Relaxed point defects in Li3Ga5N6 (R3m)

Each is one defect in a periodic cell, named by the atoms that it adds and removes. Nearby atoms may have rearranged, and its site needn't be the most stable one. Unless it was free, the lattice is the bulk crystal's, which may come from another functional.

Ga in place of one Li atom (Ga41Li23N48, charge +2), loosely relaxed in r2SCAN:
112
Lattice="-6.4899 -3.7469 8.0467 0 7.4939 8.0467 -6.4899 3.7469 -8.0467" pbc="T T T"
Li -6.489 3.745 -6.106
N -8.05 2.845 -5.397
N -4.928 2.845 -5.397
N -6.489 5.549 -5.399
N -6.488 1.894 -2.571
N -8.095 4.673 -2.571
N -4.882 4.674 -2.572
N -9.742 1.869 -2.451
N -3.236 1.869 -2.451
N -6.489 7.502 -2.452
Ga -8.141 2.792 -1.97
Ga -4.836 2.794 -1.97
Ga -6.489 5.654 -1.971
Li -9.753 1.862 -0.093
Li -3.226 1.862 -0.093
Li -6.49 7.517 -0.097
N -6.489 0.017 -0.023
N -8.083 2.823 0
N -4.896 2.824 -0.001
N -9.718 5.609 -0.024
N -6.491 5.586 -0.002
N -3.262 5.609 -0.023
Ga -6.489 1.926 0.401
Ga -8.064 4.653 0.4
Ga -4.916 4.655 0.399
Li -8.353 2.662 1.877
Li -4.623 2.665 1.877
Li -6.494 5.911 1.872
Li -9.749 0.106 1.972
Li -6.489 0.069 1.967
Li -3.231 0.106 1.971
Li -11.269 2.739 1.97
Li -1.71 2.74 1.971
Li -9.671 5.582 1.967
Li -3.308 5.581 1.968
Li -8.012 8.387 1.971
Li -4.967 8.386 1.972
N -8.043 -0.871 2.652
N -4.935 -0.871 2.653
N -6.489 1.896 2.721
N -11.263 4.709 2.65
N -8.092 4.673 2.725
N -4.886 4.672 2.724
N -1.715 4.708 2.652
N -9.709 7.401 2.65
N -3.269 7.4 2.651
N -9.746 1.866 2.97
N -3.233 1.867 2.97
N -6.49 7.509 2.97
Ga -6.489 3.747 3.474
Ga -11.409 0.905 3.55
Ga -8.123 0.891 3.592
Ga -4.855 0.892 3.592
Ga -1.569 0.905 3.551
Ga -9.776 3.758 3.591
Ga -3.201 3.758 3.594
Ga -8.144 6.588 3.593
Ga -4.835 6.586 3.592
Ga -6.489 9.427 3.551
N -6.492 3.744 5.416
N -6.488 -1.855 5.462
N -8.089 0.935 5.499
N -4.89 0.937 5.5
N -9.722 3.765 5.499
N -3.258 3.767 5.503
N -11.338 6.548 5.463
N -8.123 6.537 5.501
N -4.855 6.539 5.501
N -1.64 6.548 5.463
Ga -9.738 1.869 6.025
Ga -3.239 1.87 6.023
Ga -6.49 7.501 6.023
Ga -8.122 -0.955 6.115
Ga -4.856 -0.954 6.115
Ga -6.491 1.892 6.15
Ga -11.376 4.683 6.114
Ga -8.095 4.673 6.149
Ga -4.889 4.674 6.147
Ga -1.601 4.683 6.113
Ga -9.743 7.512 6.117
Ga -3.235 7.513 6.116
N -8.07 -0.914 8.07
N -4.909 -0.913 8.069
N -6.489 1.848 8.087
N -11.313 4.704 8.069
N -8.132 4.691 8.086
N -4.848 4.691 8.085
N -1.667 4.704 8.068
N -9.733 7.443 8.07
N -3.247 7.442 8.07
Li -6.489 3.745 8.42
Ga -6.489 -1.846 8.522
Ga -8.092 0.917 8.528
Ga -4.886 0.917 8.529
Ga -9.74 3.77 8.529
Ga -3.239 3.77 8.53
Ga -11.331 6.54 8.521
Ga -8.137 6.546 8.528
Ga -4.842 6.546 8.528
Ga -1.648 6.541 8.52
Li -6.49 1.886 10.073
Li -8.095 4.67 10.07
Li -4.885 4.67 10.07
N -6.489 3.747 10.931
Li -6.488 -0.027 11.635
Ga -8.154 2.785 11.589
Ga -4.824 2.785 11.589
Li -9.755 5.632 11.635
Li -3.223 5.632 11.635
Ga -6.489 5.666 11.589
Ga -6.489 3.746 14.054
N -6.49 3.744 16.043
